Relaxed crystal structures

Dy2Zr2O7 (Fd-3m), relaxed in HSE06:
{"group": "Fd-3m", "origin": 2, "cell": {"a": 10.464}, "sites": [["Dy", "16c", 0, 0, 0], ["Zr", "16d", 0.5, 0.5, 0.5], ["O", "8a", 0.125, 0.125, 0.125], ["O", "48f", 0.4102, 0.125, 0.125]]}

Dy2MgTiO6 (P21/c), relaxed in HSE06:
{"group": "P2_1/c", "cell": {"a": 5.278, "b": 5.571, "c": 9.24, "beta": 124.46}, "sites": [["Dy", "4e", 0.2291, 0.0661, 0.7478], ["Mg", "2a", 0, 0, 0], ["Ti", "2d", 0.5, 0, 0.5], ["O", "4e", 0.1475, 0.189, 0.4449], ["O", "4e", 0.2518, 0.7058, 0.4381], ["O", "4e", 0.3708, 0.0421, 0.2577]]}

DyInO3 (P63cm), relaxed in HSE06:
{"group": "P6_3cm", "cell": {"a": 6.283, "c": 12.229}, "sites": [["Dy", "2a", 0, 0, 0], ["Dy", "4b", "1/3", "2/3", 0.0363], ["In", "6c", 0.3334, 0, 0.2705], ["O", "2a", 0, 0, 0.3024], ["O", "4b", "1/3", "2/3", 0.2424], ["O", "6c", 0.3058, 0, 0.0994], ["O", "6c", 0.3623, 0, 0.4398]]}

DyInO3 (Pnma), relaxed in HSE06:
{"group": "Pnma", "cell": {"a": 5.785, "b": 8.131, "c": 5.47}, "sites": [["Dy", "4c", 0.064, 0.25, 0.9759], ["In", "4b", 0, 0, 0.5], ["O", "4c", 0.4314, 0.25, 0.1432], ["O", "8d", 0.308, 0.0752, 0.6888]]}

Dy2Pt2O7 (Fd-3m), relaxed in HSE06:
{"group": "Fd-3m", "origin": 2, "cell": {"a": 10.143}, "sites": [["Dy", "16c", 0, 0, 0], ["Pt", "16d", 0.5, 0.5, 0.5], ["O", "8a", 0.125, 0.125, 0.125], ["O", "48f", 0.4114, 0.125, 0.125]]}
